Relaxed structures: P-3m1 SnSe2(0001) on I4/mmm Sr2ZnN2(001)

6 cells of SnSe2(0001) on 5 of Sr2ZnN2(001), with [11-20] along [010]; the film is strained by +0.2% and −3.6% in the plane and +2.4% along its normal. The learned potential PET-MAD placed the film on the substrate, for up to three pairs of terminations. DFT then relaxed up to 6 Å on each side of the interface, with the rest of the substrate held and the rest of the film rigid, and the same atoms of each slab alone.

The interface (40 N, 48 Se, 24 Sn, 40 Sr and 20 Zn atoms), relaxed in r2SCAN+rVV10:
172
Lattice="3.8412 0 0 0 19.206 0 0 0 64" pbc="T T F"
Sr 0.005 0.002 7.772
Sr 0.005 3.843 7.772
Sr 0.005 7.684 7.772
Sr 0.005 11.526 7.772
Sr 0.005 15.367 7.772
N 1.924 1.92 8.061
N 1.924 5.762 8.061
N 1.924 9.603 8.061
N 1.924 13.444 8.061
N 1.924 17.285 8.061
Zn 1.922 1.922 9.882
Zn 1.922 5.763 9.882
Zn 1.922 9.604 9.882
Zn 1.922 13.446 9.882
Zn 1.922 17.287 9.882
N 1.92 1.92 11.706
N 1.92 5.762 11.706
N 1.92 9.603 11.706
N 1.92 13.444 11.706
N 1.92 17.285 11.706
Sr 3.837 0 11.887
Sr 3.837 3.841 11.887
Sr 3.837 7.682 11.887
Sr 3.837 11.523 11.887
Sr 3.837 15.365 11.887
Sr 1.921 1.921 14.232
Sr 1.921 5.762 14.232
Sr 1.921 9.603 14.232
Sr 1.921 13.444 14.232
Sr 1.921 17.285 14.232
N 0 0 14.428
N 0 3.841 14.428
N 0 7.682 14.428
N 0 11.524 14.428
N 0 15.365 14.428
Zn 0 0 16.254
Zn 0 3.841 16.254
Zn 0 7.682 16.254
Zn 0 11.524 16.254
Zn 0 15.365 16.254
N 0 0 18.08
N 0 3.841 18.08
N 0 7.682 18.08
N 0 11.524 18.08
N 0 15.365 18.08
Sr 1.921 1.921 18.276
Sr 1.921 5.762 18.276
Sr 1.921 9.603 18.276
Sr 1.921 13.444 18.276
Sr 1.921 17.285 18.276
Sr 0 0 20.624
Sr 0 3.841 20.624
Sr 0 7.682 20.624
Sr 0 11.524 20.624
Sr 0 15.365 20.624
N 1.921 1.921 20.82
N 1.921 5.762 20.82
N 1.921 9.603 20.82
N 1.921 13.444 20.82
N 1.921 17.285 20.82
Zn 1.921 1.921 22.646
Zn 1.921 5.762 22.646
Zn 1.921 9.603 22.646
Zn 1.921 13.444 22.646
Zn 1.921 17.285 22.646
N 1.921 1.921 24.472
N 1.921 5.762 24.472
N 1.921 9.603 24.472
N 1.921 13.444 24.472
N 1.921 17.285 24.472
Sr 0 0 24.669
Sr 0 3.841 24.669
Sr 0 7.682 24.669
Sr 0 11.524 24.669
Sr 0 15.365 24.669
Sr 1.921 1.919 27.038
Sr 1.919 5.76 27.038
Sr 1.92 9.601 27.035
Sr 1.921 13.445 27.033
Sr 1.923 17.287 27.036
N 3.838 0 27.174
N 0.008 3.842 27.172
N 3.836 7.684 27.175
N 3.841 11.524 27.172
N 0.004 15.365 27.169
Zn 0.043 0.005 29.001
Zn 3.797 3.849 28.999
Zn 0.009 7.693 29.002
Zn 0.003 11.529 28.998
Zn 3.828 15.371 28.996
N 0.105 0.015 30.797
N 3.711 3.881 30.791
N 0.045 7.725 30.796
N 0.005 11.544 30.792
N 3.807 15.371 30.79
Sr 1.846 13.469 31.246
Sr 1.993 1.892 31.309
Sr 1.766 5.72 31.289
Sr 2.011 9.599 31.264
Sr 2.004 17.309 31.295
Se 2.796 0.15 34.086
Se 0.916 3.386 34.109
Se 0.897 16.154 34.143
Se 2.842 6.588 34.212
Se 2.842 12.959 34.234
Se 0.878 9.776 34.261
Sn 2.797 2.303 35.754
Sn 0.935 5.494 35.838
Sn 2.798 15.127 35.825
Sn 0.915 18.317 35.754
Sn 2.796 8.702 35.905
Sn 0.928 11.918 35.895
Se 0.876 1.25 37.338
Se 2.851 4.415 37.393
Se 0.885 14.095 37.423
Se 2.833 17.295 37.361
Se 0.883 7.623 37.459
Se 2.841 10.866 37.469
Se 2.823 0.295 40.519
Se 0.902 3.496 40.519
Se 2.823 6.697 40.519
Se 0.902 9.898 40.519
Se 2.823 13.099 40.519
Se 0.902 16.3 40.519
Sn 2.821 2.431 42.12
Sn 0.9 5.632 42.12
Sn 2.821 8.833 42.12
Sn 0.9 12.034 42.12
Sn 2.821 15.235 42.12
Sn 0.9 18.436 42.12
Se 0.901 1.363 43.718
Se 2.822 4.564 43.718
Se 0.901 7.765 43.718
Se 2.822 10.966 43.718
Se 0.901 14.167 43.718
Se 2.822 17.368 43.718
Se 2.823 0.295 46.888
Se 0.902 3.496 46.888
Se 2.823 6.697 46.888
Se 0.902 9.898 46.888
Se 2.823 13.099 46.888
Se 0.902 16.3 46.888
Sn 2.821 2.431 48.49
Sn 0.9 5.632 48.49
Sn 2.821 8.833 48.49
Sn 0.9 12.034 48.49
Sn 2.821 15.235 48.49
Sn 0.9 18.436 48.49
Se 0.901 1.363 50.087
Se 2.822 4.564 50.087
Se 0.901 7.765 50.087
Se 2.822 10.966 50.087
Se 0.901 14.167 50.087
Se 2.822 17.368 50.087
Se 2.823 0.314 53.141
Se 0.902 3.515 53.141
Se 2.823 6.716 53.141
Se 0.902 9.917 53.141
Se 2.823 13.118 53.141
Se 0.902 16.319 53.141
Sn 2.825 2.457 54.737
Sn 0.905 5.658 54.737
Sn 2.825 8.859 54.737
Sn 0.905 12.06 54.737
Sn 2.825 15.261 54.737
Sn 0.905 18.462 54.737
Se 0.905 1.395 56.329
Se 2.825 4.596 56.329
Se 0.905 7.797 56.329
Se 2.825 10.998 56.329
Se 0.905 14.199 56.329
Se 2.825 17.4 56.329

The strained slab of P-3m1 SnSe2(0001) alone (48 Se and 24 Sn atoms), relaxed in r2SCAN+rVV10:
72
Lattice="3.8412 0 0 0 19.206 0 0 0 35.84" pbc="T T F"
Se 2.826 0.186 6.89
Se 0.905 3.387 6.89
Se 2.826 6.588 6.89
Se 0.905 9.789 6.89
Se 2.826 12.99 6.89
Se 0.905 16.191 6.89
Sn 2.827 2.324 8.479
Sn 0.906 5.525 8.479
Sn 2.827 8.726 8.479
Sn 0.906 11.927 8.479
Sn 2.827 15.128 8.479
Sn 0.906 18.329 8.479
Se 0.903 1.262 10.074
Se 2.824 4.463 10.074
Se 0.903 7.664 10.074
Se 2.824 10.865 10.074
Se 0.903 14.066 10.074
Se 2.824 17.267 10.074
Se 2.817 0.227 13.141
Se 0.897 3.428 13.141
Se 2.817 6.629 13.141
Se 0.897 9.83 13.141
Se 2.817 13.03 13.141
Se 0.897 16.232 13.141
Sn 2.815 2.362 14.742
Sn 0.895 5.563 14.742
Sn 2.815 8.764 14.742
Sn 0.895 11.965 14.742
Sn 2.815 15.166 14.742
Sn 0.895 18.367 14.742
Se 0.896 1.294 16.34
Se 2.816 4.495 16.34
Se 0.896 7.696 16.34
Se 2.816 10.897 16.34
Se 0.896 14.098 16.34
Se 2.816 17.299 16.34
Se 2.817 0.227 19.51
Se 0.897 3.428 19.51
Se 2.817 6.629 19.51
Se 0.897 9.83 19.51
Se 2.817 13.03 19.51
Se 0.897 16.232 19.51
Sn 2.815 2.362 21.111
Sn 0.895 5.563 21.111
Sn 2.815 8.764 21.111
Sn 0.895 11.965 21.111
Sn 2.815 15.166 21.111
Sn 0.895 18.367 21.111
Se 0.896 1.294 22.709
Se 2.816 4.495 22.709
Se 0.896 7.696 22.709
Se 2.816 10.897 22.709
Se 0.896 14.098 22.709
Se 2.816 17.299 22.709
Se 2.817 0.245 25.762
Se 0.897 3.446 25.762
Se 2.817 6.647 25.762
Se 0.897 9.848 25.762
Se 2.817 13.049 25.762
Se 0.897 16.25 25.762
Sn 2.82 2.388 27.359
Sn 0.899 5.589 27.359
Sn 2.82 8.79 27.359
Sn 0.899 11.991 27.359
Sn 2.82 15.192 27.359
Sn 0.899 18.393 27.359
Se 0.899 1.326 28.95
Se 2.82 4.527 28.95
Se 0.899 7.728 28.95
Se 2.82 10.929 28.95
Se 0.899 14.13 28.95
Se 2.82 17.331 28.95
